Relaxed structures from a DFT study of the recoil ejection of CH3 from the surface of α-cristobalite SiO2(101) with 4.9 OCH3 per nm²

They can include metastable forms, forms that only their symmetry keeps from distorting, and reference structures, such as a clean host or a free molecule. Many lattices were held, and may come from another functional. Learned potentials proposed many of the starting structures, and made any amorphous part.

A slab (8 C, 32 H, 64 O and 32 Si atoms), relaxed in r2SCAN with the first 40 atoms held:
136
Lattice="12.8567 0 0 -2.0524 12.6918 0 0 0 24.1" pbc="T T F"
H 7.08 2.814 2
H 3.353 5.987 2
H -0.375 9.16 2
H 8.755 12.333 2
H 1.73 0.184 2.474
H 10.859 3.357 2.474
H 7.132 6.53 2.474
H 3.405 9.703 2.474
O 5.86 1.102 3.332
O 2.133 4.275 3.332
O 11.262 7.448 3.332
O 7.535 10.621 3.332
Si 6.589 2.542 3.355
Si 2.862 5.715 3.355
Si -0.866 8.888 3.355
Si 8.264 12.061 3.355
Si 2.254 0.294 3.843
O 9.266 0.518 3.773
Si 11.383 3.467 3.843
O 5.539 3.691 3.773
Si 7.656 6.64 3.843
O 1.812 6.864 3.773
Si 3.929 9.813 3.843
O 10.941 10.037 3.773
O 0 2.816 3.898
O 9.129 5.989 3.898
O 5.402 9.162 3.898
O 1.675 12.335 3.898
Si 5.232 0.017 4.345
O 2.383 1.84 4.29
Si 1.505 3.19 4.345
O 11.512 5.013 4.29
Si 10.634 6.363 4.345
O 7.785 8.186 4.29
Si 6.907 9.536 4.345
O 4.058 11.358 4.29
O 7.806 2.577 4.414
O 4.078 5.75 4.414
O 0.351 8.923 4.414
O 9.48 12.096 4.414
Si 9.104 1.718 4.85
O 10.404 2.674 4.856
Si 5.376 4.891 4.85
O 6.677 5.847 4.856
Si 1.649 8.064 4.85
O 2.95 9.02 4.856
Si 10.779 11.237 4.85
O -0.778 12.193 4.856
O 5.245 0.624 5.845
O 1.518 3.796 5.845
O 10.648 6.97 5.845
O 6.92 10.142 5.845
O 8.926 1.131 6.342
O 5.196 4.304 6.341
O 1.471 7.477 6.342
O 10.599 10.65 6.342
Si 4.684 0.397 7.343
Si 0.957 3.57 7.343
Si 10.087 6.743 7.343
Si 6.359 9.916 7.343
O 0.168 2.163 7.377
O 9.297 5.335 7.374
O 5.57 8.508 7.377
O 1.842 11.681 7.375
O 3.68 1.59 7.746
O -0.046 4.764 7.747
O 9.083 7.937 7.746
O 5.356 11.11 7.747
Si 9.512 1.3 7.843
Si 5.784 4.471 7.841
Si 2.057 7.645 7.842
Si -1.67 10.818 7.842
O 10.972 0.628 7.974
O 7.244 3.799 7.967
O 3.518 6.973 7.973
O -0.21 10.146 7.97
O 9.657 2.859 8.237
O 5.929 6.031 8.236
O 2.203 9.205 8.237
O -1.525 12.377 8.237
O 5.894 0.424 8.413
Si 12.489 1.022 8.382
O 2.168 3.597 8.413
Si 8.76 4.195 8.378
O 11.296 6.769 8.413
Si 5.034 7.367 8.381
O 7.57 9.943 8.413
Si 1.306 10.541 8.38
Si 3.479 2.765 8.846
Si -0.249 5.938 8.846
Si 8.881 9.111 8.846
Si 5.153 12.285 8.846
O 8.503 0.563 8.861
O 4.777 3.734 8.861
O 1.049 6.909 8.861
O 10.179 10.08 8.861
O 12.598 1.592 9.894
O 8.864 4.768 9.89
O 5.142 7.938 9.894
O 1.412 11.113 9.892
O 3.222 2.214 10.342
O -0.504 5.387 10.342
O 8.625 8.56 10.342
O 4.897 11.734 10.342
H 4.392 0.551 10.795
H 0.668 3.726 10.795
H 9.795 6.898 10.796
H 6.066 10.07 10.795
H 0.992 0.291 10.928
H 10.102 3.462 10.933
H 6.393 6.634 10.926
H 2.656 9.806 10.927
C 0.03 0.797 11.045
C 9.142 3.973 11.043
C 5.432 7.144 11.044
C 1.698 10.319 11.044
H 12.1 0.054 11.215
C 4.204 1.565 11.156
H 5.145 2.126 11.16
H 8.35 3.234 11.211
C 0.479 4.739 11.156
H 1.42 5.301 11.159
H 4.644 6.403 11.218
C 9.607 7.911 11.156
H 10.548 8.472 11.16
H 0.906 9.582 11.218
C 5.879 11.084 11.156
H 6.82 11.644 11.159
H 0.08 1.468 11.905
H 9.19 4.645 11.902
H 5.487 7.815 11.903
H 1.754 10.991 11.902
H 3.809 1.524 12.173
H 0.085 4.699 12.173
H 9.212 7.871 12.174
H 5.484 11.043 12.173
